Hexagonal Na2LiP from first principles

This crystal was modelled from Na2LiSb (P63/mmc; itself a constructed crystal) by replacing Sb by P.

The geometry is from PBEsol (VASP, 520 eV cutoff) under symmetry constraints. Values from the hybrid HSE06 (VASP), the machine-learned potential PET-MAD-S 1.6+D3(BJ) and r2SCAN (VASP) follow a separate relaxation.

Computing times, on virtual CPUs of a shared Intel Xeon server
Method | k-points | One run
PBEsol (VASP) | 6×6×3 | 32 s on 1 CPU
r2SCAN (VASP) | 6×6×3 | 76 s on 1 CPU
HSEsol (VASP) | 4×4×2 | 73 s on 4 CPUs
HSE06 (VASP) | 4×4×2 | 2.4 min on 6 CPUs
PET-MAD-S 1.6+D3(BJ) | n/a | under 1 s on 1 CPU
One run is the wall time to compute the 8-atom cell from scratch, at fixed geometry with those k-points, plus any analysis of its bands, orbitals and charges, which differs between methods. Semilocal runs correct the energies, forces and stresses of HSE06 (VASP) for a coarse k-mesh, and a single run's time leaves them out.

The formation energy's elemental references include orthorhombic P. The HSE06 k-mesh is coarse, which can put its gap about 0.1 eV off.

The crystal is hexagonal (P63/mmc). Its primitive cell in POSCAR format:
Na2LiP
1.0
4.533 0 0
-2.2665 3.9257 0
0 0 8.9335
Li Na P
2 4 2
Direct
0 0 0.25
0 0 0.75
0.3333 0.6667 0.5858
0.6667 0.3333 0.4142
0.6667 0.3333 0.0858
0.3333 0.6667 0.9142
0.3333 0.6667 0.25
0.6667 0.3333 0.75

Band gap (eV): PBEsol gives 0.81, HSE06 gives 1.53, r2SCAN gives 1.42
Formation energy (eV/atom): PBEsol gives −0.450, HSE06 gives −0.512, PET-MAD-S 1.6+D3(BJ) gives −0.617, r2SCAN gives −0.590
Volume per atom (Å³): PBEsol gives 19.87, HSE06 gives 19.97, PET-MAD-S 1.6+D3(BJ) gives 19.31, r2SCAN gives 19.87
Bulk modulus (GPa): PBEsol gives 30, PET-MAD-S 1.6+D3(BJ) gives 32
Harmonic-mean electron mass (m_e): PBEsol gives 0.142, r2SCAN gives 0.196
Harmonic-mean hole mass (m_e): PBEsol gives 0.49, r2SCAN gives 0.75

In PBEsol the gap is direct; the valence edge is mainly P p; the conduction edge is mainly P s and Na s.

At 0 K, PBEsol finds no imaginary vibration at the zone centre.